Relaxed crystal structures

SiB2N3 (Imm2), relaxed in r2SCAN:
{"group": "Imm2", "cell": {"a": 7.773, "b": 7.782, "c": 4.521}, "sites": [["Si", "4d", 0, 0.1531, 0], ["B", "8e", 0.1673, 0.2384, 0.5072], ["N", "4d", 0, 0.2151, 0.3685], ["N", "8e", 0.1804, 0.2372, 0.8272]]}

Si2B3ON5 (Cm), relaxed in r2SCAN:
{"group": "Cm", "cell": {"a": 5.131, "b": 8.891, "c": 11.449, "beta": 96.01}, "sites": [["Si", "4b", 0.848, 0.1735, 0], ["Si", "4b", 0.2157, 0.1773, 0.2189], ["O", "2a", 0.7612, 0, 0.9797], ["O", "2a", 0.2956, 0, 0.2125], ["N", "4b", 0.9157, 0.2106, 0.147], ["N", "4b", 0.2282, 0.2371, 0.3635], ["B", "4b", 0.9929, 0.2486, 0.4258], ["N", "4b", 0.0226, 0.2482, 0.5526], ["B", "4b", 0.2872, 0.2512, 0.615], ["N", "4b", 0.3171, 0.2558, 0.7417], ["B", "4b", 0.0822, 0.238, 0.804], ["N", "4b", 0.1136, 0.2146, 0.9297]]}

Si2B3ON5 (Cm), no spin, relaxed in r2SCAN:
{"group": "Cm", "cell": {"a": 5.112, "b": 8.939, "c": 22.707, "beta": 89.76}, "sites": [["Si", "4b", 0.848, 0.1717, 0], ["Si", "4b", 0.1736, 0.1706, 0.1071], ["Si", "4b", 0.8451, 0.1715, 0.2145], ["Si", "4b", 0.162, 0.1763, 0.3239], ["O", "2a", 0.7657, 0, 0.9881], ["O", "2a", 0.2659, 0, 0.0939], ["O", "2a", 0.7515, 0, 0.2031], ["O", "2a", 0.2466, 0, 0.3204], ["N", "4b", 0.88, 0.2043, 0.0743], ["N", "4b", 0.1405, 0.2029, 0.1814], ["N", "4b", 0.8765, 0.2081, 0.2883], ["N", "4b", 0.139, 0.2355, 0.3964], ["B", "4b", 0.8886, 0.249, 0.4277], ["N", "4b", 0.8877, 0.2495, 0.4913], ["B", "4b", 0.1371, 0.2486, 0.5227], ["N", "4b", 0.1359, 0.2492, 0.5862], ["B", "4b", 0.8853, 0.2498, 0.6176], ["N", "4b", 0.8842, 0.2496, 0.6811], ["B", "4b", 0.1336, 0.2494, 0.7125], ["N", "4b", 0.1323, 0.2485, 0.776], ["B", "4b", 0.8817, 0.2474, 0.8074], ["N", "4b", 0.8809, 0.2432, 0.8709], ["B", "4b", 0.131, 0.238, 0.9022], ["N", "4b", 0.1319, 0.2147, 0.9653]]}

Si2B3O4N3 (Cmm2), no spin, relaxed in r2SCAN:
{"group": "Cmm2", "cell": {"a": 14.563, "b": 5.232, "c": 4.425}, "sites": [["B", "2a", 0, 0, 0.498], ["N", "2a", 0, 0, 0.8295], ["B", "4d", 0.0844, 0, 0.0022], ["N", "4d", 0.0849, 0, 0.3281], ["O", "4d", 0.1683, 0, 0.8627], ["Si", "4d", 0.1908, 0, 0.5024], ["O", "4c", 0.25, 0.25, 0.421]]}

Si2B3O4N3 (Cm), relaxed in r2SCAN:
{"group": "Cm", "cell": {"a": 5.348, "b": 44.186, "c": 4.38, "beta": 120.16}, "sites": [["B", "2a", 0, 0, 0], ["N", "2a", 0.0014, 0, 0.3334], ["B", "4b", -0.0064, 0.0282, 0.496], ["N", "4b", -0.004, 0.0282, 0.83], ["B", "4b", -0.0243, 0.0563, -0.0149], ["N", "4b", -0.0227, 0.0564, 0.3186], ["B", "4b", -0.0532, 0.0846, 0.4672], ["N", "4b", -0.0533, 0.0844, 0.7994], ["B", "4b", 0.902, 0.1118, 0.9434], ["N", "4b", -0.0885, 0.1123, 0.2764], ["O", "4b", 0.8425, 0.1389, 0.7678], ["Si", "4b", 0.8476, 0.1468, 0.4088], ["O", "4b", 0.0925, 0.1721, 0.5007], ["O", "4b", 0.541, 0.1606, 0.1188], ["Si", "4b", 0.3653, 0.1872, 0.8403], ["O", "4b", 0.5565, 0.2053, 0.7076], ["O", "4b", 0.2591, 0.2121, 0.0214], ["Si", "4b", 0.4352, 0.2302, 0.391], ["O", "4b", 0.7104, 0.2472, 0.4161]]}

Si2B3O4N3 (Cm), no spin, relaxed in r2SCAN:
{"group": "Cm", "cell": {"a": 4.958, "b": 73.677, "c": 4.385, "beta": 67.61}, "sites": [["B", "2a", 0, 0, 0.5], ["N", "2a", 0.0019, 0, 0.8316], ["B", "4b", 0.994, 0.0169, 0.0026], ["N", "4b", 0.9959, 0.0169, 0.3342], ["B", "4b", 0.9761, 0.0338, 0.5103], ["N", "4b", 0.978, 0.0338, 0.8419], ["B", "4b", 0.9468, 0.0506, 0.0229], ["N", "4b", 0.9482, 0.0507, 0.3548], ["B", "4b", 0.9056, 0.0674, 0.5406], ["N", "4b", 0.908, 0.0674, 0.872], ["B", "4b", 0.8548, 0.084, 0.0625], ["N", "4b", 0.8556, 0.084, 0.3946], ["B", "4b", 0.7945, 0.1006, 0.5884], ["N", "4b", 0.7939, 0.1004, 0.9208], ["B", "4b", 0.7195, 0.1165, 0.1245], ["N", "4b", 0.7307, 0.1169, 0.4466], ["O", "4b", 0.6296, 0.1321, 1.0233], ["Si", "4b", 0.6485, 0.1373, 0.6557], ["O", "4b", -0.1061, 0.1528, 0.5123], ["O", "4b", 0.3415, 0.1452, 0.6708], ["Si", "4b", 0.1722, 0.1613, 0.567], ["O", "4b", 0.3701, 0.1717, 0.2303], ["O", "4b", 0.0752, 0.1766, 0.8528], ["Si", "4b", 0.2608, 0.1869, 1.0346], ["O", "4b", 0.5463, 0.1964, 0.7733], ["O", "4b", 0.0507, 0.2017, 0.2813], ["Si", "4b", 0.7657, 0.2113, 0.5408], ["O", "4b", 0.868, 0.2261, 0.7465], ["O", "4b", 0.5913, 0.2231, 0.3675], ["Si", "4b", 0.6761, 0.2376, 0.0701], ["O", "4b", -0.1326, 0.2549, 0.083]]}

Si2B3O4N3 (C2), no spin, relaxed in r2SCAN:
{"group": "C2", "cell": {"a": 9.064, "b": 4.389, "c": 26.767, "beta": 88.32}, "sites": [["B", "4c", 0.2068, 0.4958, 0.0186], ["N", "4c", 0.2069, 0.8283, 0.0186], ["B", "4c", 0.1209, -0.0042, 0.0558], ["N", "4c", 0.1206, 0.3283, 0.0558], ["B", "4c", 0.0345, 0.4958, 0.093], ["N", "4c", 0.0351, 0.8283, 0.0931], ["B", "4c", 0.9497, -0.0042, 0.1305], ["N", "4c", 0.9488, 0.3283, 0.1304], ["B", "4c", 0.8658, 0.4957, 0.1685], ["N", "4c", 0.8643, 0.828, 0.1678], ["B", "4c", 0.7806, 0, 0.2049], ["N", "4c", 0.7861, 0.3263, 0.207], ["O", "4c", 0.6927, 0.8576, 0.2405], ["Si", "4c", 0.7167, 0.5107, 0.2595], ["O", "4c", 0.834, 0.5216, 0.3039], ["O", "4c", 0.5632, 0.3725, 0.281], ["Si", "4c", 0.9756, 0.6935, 0.3256], ["O", "4c", 0.0754, 0.4416, 0.353], ["O", "4c", 0.9299, 0.9362, 0.3688], ["Si", "4c", 0.0269, 0.1953, 0.3956], ["O", "4c", 0.177, 0.0665, 0.4178], ["O", "4c", 0.9285, 0.333, 0.4411], ["Si", "4c", 0.2761, 0.9666, 0.4638], ["O", "4c", 0.3195, 0.2331, 0.5019]]}

Si2B3O4N3 (P1), no spin, relaxed in r2SCAN:
{"group": "P1", "cell": {"a": 4.932, "b": 33.75, "c": 4.386, "alpha": 88.89, "beta": 68.15, "gamma": 88.05}, "sites": [["B", "1a", 0.6505, 0.2509, 0.1203], ["N", "1a", 0.6525, 0.2517, 0.4462], ["O", "1a", 0.4945, 0.2811, 0.0406], ["Si", "1a", 0.5193, 0.294, 0.6732], ["O", "1a", 0.7431, 0.3301, 0.5466], ["O", "1a", 0.2029, 0.3096, 0.6859], ["Si", "1a", 0.0305, 0.3464, 0.5896], ["O", "1a", 0.2292, 0.3686, 0.2533], ["O", "1a", 0.9359, 0.3797, 0.8723], ["Si", "1a", 0.1158, 0.4022, 0.0553], ["O", "1a", 0.3963, 0.4232, 0.7964], ["O", "1a", 0.8976, 0.434, 0.302], ["Si", "1a", 0.608, 0.4553, 0.5562], ["O", "1a", 0.7016, 0.4883, 0.7568], ["O", "1a", 0.4274, 0.4802, 0.3748], ["Si", "1a", 0.5026, 0.5125, 0.082], ["O", "1a", 0.6814, 0.5506, 0.1005], ["O", "1a", 0.1883, 0.5287, 0.0949], ["Si", "1a", 0.986, 0.567, 0.0944], ["O", "1a", 0.1677, 0.5941, 0.7807], ["O", "1a", 0.8876, 0.5968, 0.4], ["Si", "1a", 1.0259, 0.6249, 0.5917], ["O", "1a", 0.7648, 0.6508, 0.8468], ["O", "1a", 0.2697, 0.6534, 0.3555], ["Si", "1a", 0.5253, 0.6791, 0.1047], ["O", "1a", 0.6905, 0.7039, 0.2923], ["O", "1a", 0.3854, 0.7106, 0.9147], ["Si", "1a", 0.5824, 0.7352, 0.5894], ["O", "1a", 0.8566, 0.7514, 0.6593], ["O", "1a", 0.3968, 0.7716, 0.5047], ["Si", "1a", 1.0592, 0.7866, 0.6814], ["O", "1a", 1.0227, 0.7956, 0.0578], ["B", "1a", 0.9329, 0.8301, 0.2291], ["N", "1a", 0.9554, 0.8308, 0.5466], ["B", "1a", 0.8192, 0.8632, 0.7681], ["N", "1a", 0.8172, 0.8635, 0.1009], ["B", "1a", 0.6719, 0.8952, 0.3249], ["N", "1a", 0.6746, 0.8952, 0.6563], ["B", "1a", 0.5154, 0.9259, 0.8858], ["N", "1a", 0.5168, 0.9262, 0.2176], ["B", "1a", 0.3499, 0.956, 0.4505], ["N", "1a", 0.3506, 0.956, 0.7827], ["B", "1a", 0.18, 0.9855, 0.0172], ["N", "1a", 0.1803, 0.9856, 0.3495], ["B", "1a", 1.0076, 0.0149, 0.5848], ["N", "1a", 1.008, 0.0149, 0.9171], ["B", "1a", 0.8345, 0.0441, 0.1527], ["N", "1a", 0.8346, 0.0441, 0.4852], ["B", "1a", 0.6608, 0.0733, 0.7209], ["N", "1a", 0.6609, 0.0733, 0.0534], ["B", "1a", 0.4872, 0.1025, 0.2891], ["N", "1a", 0.4872, 0.1025, 0.6215], ["B", "1a", 0.3141, 0.1317, 0.857], ["N", "1a", 0.3138, 0.1317, 0.1896], ["B", "1a", 0.1416, 0.1611, 0.4246], ["N", "1a", 0.1421, 0.161, 0.7569], ["B", "1a", 0.9729, 0.1907, 0.9907], ["N", "1a", 0.9714, 0.1906, 0.3238], ["B", "1a", 0.8083, 0.221, 0.555], ["N", "1a", 0.8064, 0.2205, 0.888]]}

Si2B3O4N3 (P1), relaxed in r2SCAN:
{"group": "P1", "cell": {"a": 4.93, "b": 33.738, "c": 4.386, "alpha": 88.9, "beta": 68.17, "gamma": 88.02}, "sites": [["B", "1a", 0.6505, 0.2509, 0.1203], ["N", "1a", 0.6522, 0.2516, 0.4463], ["O", "1a", 0.4945, 0.2811, 0.0406], ["Si", "1a", 0.5186, 0.294, 0.6734], ["O", "1a", 0.742, 0.3301, 0.5468], ["O", "1a", 0.2019, 0.3096, 0.6863], ["Si", "1a", 0.0296, 0.3464, 0.5898], ["O", "1a", 0.2285, 0.3685, 0.2534], ["O", "1a", 0.9352, 0.3798, 0.8722], ["Si", "1a", 0.115, 0.4023, 0.0558], ["O", "1a", 0.3953, 0.4233, 0.7973], ["O", "1a", 0.8967, 0.434, 0.3029], ["Si", "1a", 0.6084, 0.4553, 0.5591], ["O", "1a", 0.7039, 0.4878, 0.7618], ["O", "1a", 0.4282, 0.4809, 0.3801], ["Si", "1a", 0.5049, 0.5126, 0.0837], ["O", "1a", 0.6848, 0.5509, 0.0975], ["O", "1a", 0.1908, 0.5288, 0.0948], ["Si", "1a", 0.9903, 0.5672, 0.0895], ["O", "1a", 0.1735, 0.5936, 0.7725], ["O", "1a", 0.8934, 0.5976, 0.3914], ["Si", "1a", 0.0345, 0.6251, 0.5846], ["O", "1a", 0.7762, 0.6513, 0.8408], ["O", "1a", 0.2811, 0.6532, 0.3494], ["Si", "1a", 0.535, 0.6793, 0.0999], ["O", "1a", 0.6991, 0.7042, 0.2887], ["O", "1a", 0.3936, 0.7108, 0.9111], ["Si", "1a", 0.5904, 0.7353, 0.5861], ["O", "1a", 0.8644, 0.7515, 0.6568], ["O", "1a", 0.4047, 0.7718, 0.5014], ["Si", "1a", 0.0669, 0.7868, 0.6785], ["O", "1a", 0.0314, 0.7959, 0.0547], ["B", "1a", 0.9397, 0.8303, 0.2268], ["N", "1a", 0.9619, 0.831, 0.5443], ["B", "1a", 0.8246, 0.8633, 0.7663], ["N", "1a", 0.8225, 0.8636, 0.0991], ["B", "1a", 0.6759, 0.8953, 0.3237], ["N", "1a", 0.6787, 0.8953, 0.6551], ["B", "1a", 0.5185, 0.9259, 0.885], ["N", "1a", 0.5198, 0.9261, 0.2169], ["B", "1a", 0.3521, 0.956, 0.4501], ["N", "1a", 0.3527, 0.9559, 0.7823], ["B", "1a", 0.1816, 0.9854, 0.0169], ["N", "1a", 0.1819, 0.9855, 0.3492], ["B", "1a", 0.0089, 0.0148, 0.5846], ["N", "1a", 0.0092, 0.0148, 0.917], ["B", "1a", 0.8354, 0.044, 0.1527], ["N", "1a", 0.8356, 0.044, 0.4851], ["B", "1a", 0.6617, 0.0732, 0.7208], ["N", "1a", 0.6618, 0.0732, 0.0532], ["B", "1a", 0.4878, 0.1024, 0.289], ["N", "1a", 0.4881, 0.1024, 0.6214], ["B", "1a", 0.3149, 0.1317, 0.8568], ["N", "1a", 0.3145, 0.1316, 0.1895], ["B", "1a", 0.1422, 0.161, 0.4245], ["N", "1a", 0.1427, 0.161, 0.7568], ["B", "1a", 0.9734, 0.1906, 0.9906], ["N", "1a", 0.9718, 0.1906, 0.3237], ["B", "1a", 0.8084, 0.221, 0.555], ["N", "1a", 0.8066, 0.2205, 0.888]]}
